Relaxed structures: Fd-3m Lu2Sn2O7(110) on Pm-3m BaSnO3(110)

1 cell of Lu2Sn2O7(110) on 3 of BaSnO3(110), with [1-10] along [1-11]; the film is strained by −1.4% and −1.4% in the plane and +1.2% along its normal. The learned potential PET-MAD placed the film on the substrate, for up to three pairs of terminations. DFT then relaxed up to 6 Å on each side of the interface, with the rest of the substrate held and the rest of the film rigid, and the same atoms of each slab alone.

The interface (21 Ba, 20 Lu, 133 O and 41 Sn atoms), relaxed in r2SCAN+rVV10:
215
Lattice="4.1233 5.8312 0 -8.2465 5.8312 0 0 0 53.76" pbc="T T F"
O -6.184 4.471 7.283
O -2.061 4.47 7.283
O 2.063 4.471 7.283
Ba -4.122 5.684 8.292
Ba 0.001 5.684 8.292
Ba -4.122 11.515 8.292
O 0.001 2.621 8.435
O -4.122 8.452 8.435
O 0.001 8.452 8.435
Sn -2.06 2.974 8.533
Sn 2.063 2.974 8.533
Sn -2.06 8.805 8.533
O -6.185 7.136 9.731
O -2.061 7.136 9.731
O 2.062 7.136 9.731
O -2.065 4.23 10.104
O 2.058 4.23 10.104
O -2.065 10.061 10.104
O -0.001 0.017 11.363
Ba -0.002 2.889 11.413
Sn -6.185 5.826 11.367
O -4.124 5.848 11.363
Sn -2.062 5.826 11.367
O -0.001 5.848 11.363
Sn 2.061 5.826 11.367
Ba -4.126 8.72 11.413
Ba -0.003 8.72 11.413
O -2.062 1.458 12.836
O -6.185 4.373 12.836
O -2.062 4.373 12.836
O 2.062 4.373 12.836
O -6.185 7.289 12.836
O -2.062 7.289 12.836
Ba 0 0 14.293
O -4.123 2.916 14.293
Sn -2.062 2.916 14.293
O 0 2.916 14.293
Sn 2.062 2.916 14.293
Ba -4.123 5.831 14.293
Ba 0 5.831 14.293
O -4.123 8.747 14.293
Sn -2.062 8.747 14.293
O -2.062 1.458 15.751
O -6.185 4.373 15.751
O -2.062 4.373 15.751
O 2.062 4.373 15.751
O -6.185 7.289 15.751
O -2.062 7.289 15.751
O 0 0 17.209
Ba -4.123 2.916 17.209
Ba 0 2.916 17.209
Sn -6.185 5.831 17.209
O -4.123 5.831 17.209
Sn -2.062 5.831 17.209
O 0 5.831 17.209
Sn 2.062 5.831 17.209
Ba -4.123 8.747 17.209
O -2.062 1.458 18.667
O -6.185 4.373 18.667
O -2.062 4.373 18.667
O 2.062 4.373 18.667
O -6.185 7.289 18.667
O -2.062 7.289 18.667
Ba 0 0 20.125
O -4.123 2.916 20.125
Sn -2.062 2.916 20.125
O 0 2.916 20.125
Sn 2.062 2.916 20.125
Ba -4.123 5.831 20.125
Ba 0 5.831 20.125
O -4.123 8.747 20.125
Sn -2.062 8.747 20.125
O -2.062 1.458 21.582
O -6.185 4.373 21.582
O -2.062 4.373 21.582
O 2.062 4.373 21.582
O -6.185 7.289 21.582
O -2.062 7.289 21.582
Sn -6.204 5.829 23.033
O -4.125 5.838 22.963
Sn -2.025 5.837 23.032
O 0.017 5.842 22.976
O 4.107 5.839 23.029
Ba -4.142 8.722 23.018
Ba 0.007 8.703 22.977
Ba 0.028 2.925 23.051
Sn 2.043 5.825 23.074
O -2.08 10.021 24.268
O -2.052 4.334 24.413
O 2.154 4.298 24.491
O -1.936 1.434 24.578
O -6.221 7.249 24.634
O -2.158 7.213 24.565
Ba -4.115 5.645 25.678
O 0.051 8.523 25.811
Sn -2.076 2.981 25.885
Ba 4.058 5.84 25.904
Sn -1.966 8.731 25.891
O -0.035 2.865 26.102
Sn 1.978 3.044 26.099
O -4.194 8.464 26.19
O -6.225 4.635 26.812
Ba -0.207 5.781 27.068
O -2.191 4.183 27.438
O 2.129 4.719 27.364
O -1.994 7.723 27.693
O -6.19 7.739 27.976
O -4.28 5.872 28.15
Sn -4 7.862 28.181
Lu -6.29 5.393 28.67
O -0.215 0.644 28.828
O -3.882 9.766 28.775
Lu -3.067 4.611 29.408
Sn 2.769 4.906 29.502
Sn 0.704 2.181 29.639
O -3.147 2.407 29.611
O 0.941 4.097 29.718
O -1.244 5.688 29.812
O -3.411 7.347 30.001
Lu -1.244 7.828 30.023
O -5.292 4.174 30.051
O -6.227 6.923 30.68
O 1.943 5.864 31.173
O -4.584 9.946 31.308
Sn -2.325 2.019 31.447
O -0.307 2.522 31.358
Lu -0.283 4.96 31.547
Sn -4.455 7.905 31.589
O -2.479 4.024 31.777
Lu -6.255 4.832 31.869
O -0.125 7.303 31.901
O -2.534 8.453 32.054
O -4.433 6.02 32.221
Lu 2.79 4.947 33.308
O -1.635 1.499 33.378
O 0.725 4.236 33.441
Sn -3.32 4.925 33.437
O -5.332 8.411 33.363
O -5.088 3.959 33.527
O -7.482 5.688 33.463
O -1.527 5.803 33.452
Sn -1.298 7.798 33.481
Lu 0.654 2.054 33.584
O -2.475 4.007 35.031
O -4.273 5.828 35.035
O -0.159 7.307 35.035
O -2.465 8.359 35.035
Sn -2.344 2.002 35.271
Lu -6.466 4.919 35.269
Lu -0.282 4.918 35.27
Sn -4.405 7.834 35.27
O -0.406 2.527 35.509
O 1.912 5.828 35.506
O -6.344 7.306 35.506
O -4.534 9.839 35.509
Sn 0.751 2.004 37.103
O -3.077 2.502 37.103
O 1.027 3.988 37.102
O -5.447 4.2 37.104
Lu -3.373 4.92 37.103
Sn 2.811 4.92 37.103
O -1.302 5.637 37.102
O -7.778 5.853 37.105
O -3.672 7.337 37.104
Lu -1.315 7.836 37.102
O -0.403 2.528 38.7
O 1.912 5.828 38.701
O -6.344 7.307 38.7
O -4.536 9.838 38.697
Sn -2.343 2.003 38.935
Lu -6.467 4.918 38.935
Lu -0.281 4.919 38.935
Sn -4.405 7.833 38.936
O -2.473 4.008 39.174
O -4.273 5.828 39.171
O -0.159 7.306 39.172
O -2.467 8.358 39.174
O -5.147 3.984 40.715
O -7.519 5.664 40.718
O -1.568 5.827 40.745
Lu 0.676 2.034 40.786
O 0.719 4.212 40.813
Sn -3.344 4.914 40.751
Lu 2.758 4.982 40.794
Sn -1.297 7.806 40.754
O -5.199 8.397 40.786
O -1.638 1.502 40.861
O -2.483 3.987 42.321
O -4.297 5.868 42.254
O -0.138 7.301 42.324
O -2.514 8.387 42.256
Lu -6.38 4.858 42.383
Sn -4.45 7.866 42.581
Lu -0.329 4.95 42.742
Sn -2.393 2.038 42.834
O -6.397 7.222 42.914
O -4.49 9.916 42.917
O 1.886 5.852 43.049
O -0.442 2.563 43.052
O -5.654 4.343 44.304
O -1.442 5.739 44.336
O -3.679 7.318 44.332
Lu -3.41 4.928 44.394
Lu -1.337 7.865 44.392
Sn 0.844 2.039 44.549
O -3.324 2.696 44.545
Sn 2.806 4.816 44.55
O 0.994 4.015 44.666
O 0.01 0.338 45.121
Lu -6.441 4.895 46.116
O -6.197 7.314 46.076
O -4.513 9.695 46.076
Sn -4.165 7.661 46.219
O -4.25 5.624 46.418
O -2.275 8.421 46.417

The strained slab of Fd-3m Lu2Sn2O7(110) alone (20 Lu, 70 O and 20 Sn atoms), relaxed in r2SCAN+rVV10:
110
Lattice="4.1233 5.8312 0 -8.2465 5.8312 0 0 0 32" pbc="T T F"
O -4.254 5.605 6.772
O -2.248 8.442 6.773
Sn -4.145 7.655 6.924
Lu -6.44 4.906 7.059
O -6.173 7.291 7.095
O -4.477 9.689 7.095
O 0.037 0.325 8.015
O 1.023 4.002 8.489
Sn 0.856 2.03 8.602
O -3.358 2.725 8.611
Sn 2.826 4.816 8.603
Lu -3.422 4.941 8.772
O -1.462 5.758 8.845
O -3.672 7.32 8.808
Lu -1.346 7.878 8.772
O -5.655 4.351 8.853
O -0.44 2.58 10.069
O 1.878 5.852 10.074
O -6.397 7.207 10.234
O -4.471 9.93 10.234
Sn -2.388 2.039 10.297
Lu -0.324 4.952 10.391
Sn -4.444 7.868 10.553
O -2.464 3.991 10.799
Lu -6.374 4.859 10.76
O -0.129 7.289 10.797
O -4.292 5.865 10.861
O -2.504 8.392 10.857
O -1.603 1.484 12.254
O 0.731 4.206 12.316
Lu 2.767 4.981 12.344
O -5.209 8.41 12.329
Lu 0.683 2.029 12.352
O -5.15 3.993 12.398
Sn -3.333 4.913 12.361
O -7.514 5.665 12.413
O -1.55 5.82 12.376
Sn -1.288 7.804 12.358
O -2.465 4.005 13.928
O -4.263 5.827 13.933
O -0.15 7.305 13.932
O -2.455 8.358 13.932
Sn -2.334 2.001 14.168
Lu -6.456 4.918 14.167
Lu -0.272 4.917 14.167
Sn -4.395 7.833 14.167
O -0.396 2.525 14.406
O 1.921 5.826 14.403
O -6.334 7.304 14.403
O -4.525 9.837 14.406
Sn 0.76 2.002 16
O -3.068 2.501 16
O 1.037 3.986 16
O -5.438 4.199 16.001
Lu -3.364 4.919 16
Sn 2.821 4.918 16
O -1.292 5.635 16
O -7.768 5.851 16.003
O -3.662 7.336 16.001
Lu -1.305 7.835 15.999
O -0.393 2.527 17.597
O 1.922 5.827 17.598
O -6.334 7.305 17.597
O -4.527 9.836 17.594
Sn -2.333 2.002 17.832
Lu -6.457 4.917 17.833
Lu -0.271 4.918 17.832
Sn -4.396 7.832 17.834
O -2.463 4.006 18.072
O -4.264 5.826 18.069
O -0.149 7.304 18.069
O -2.458 8.357 18.071
O -5.137 3.983 19.613
Sn -3.335 4.913 19.648
O -7.51 5.663 19.615
O -1.558 5.825 19.642
Lu 0.685 2.033 19.683
O 0.729 4.211 19.71
Lu 2.767 4.981 19.691
Sn -1.288 7.805 19.651
O -5.19 8.395 19.683
O -1.629 1.501 19.758
O -2.473 3.986 21.218
O -4.288 5.867 21.152
O -0.128 7.299 21.221
O -2.505 8.385 21.153
Lu -6.37 4.856 21.28
Sn -4.441 7.865 21.478
Lu -0.32 4.949 21.64
Sn -2.383 2.036 21.731
O -6.388 7.22 21.812
O -4.481 9.915 21.814
O -0.432 2.561 21.95
O 1.896 5.851 21.946
O -5.644 4.342 23.201
O -1.432 5.737 23.233
O -3.669 7.317 23.23
Lu -3.4 4.926 23.292
Lu -1.327 7.863 23.289
Sn 0.853 2.038 23.447
O -3.314 2.694 23.442
Sn 2.816 4.815 23.447
O 1.003 4.013 23.564
O 0.02 0.336 24.018
Lu -6.432 4.894 25.014
O -6.187 7.313 24.974
O -4.503 9.694 24.974
Sn -4.156 7.659 25.116
O -4.24 5.623 25.315
O -2.266 8.419 25.314
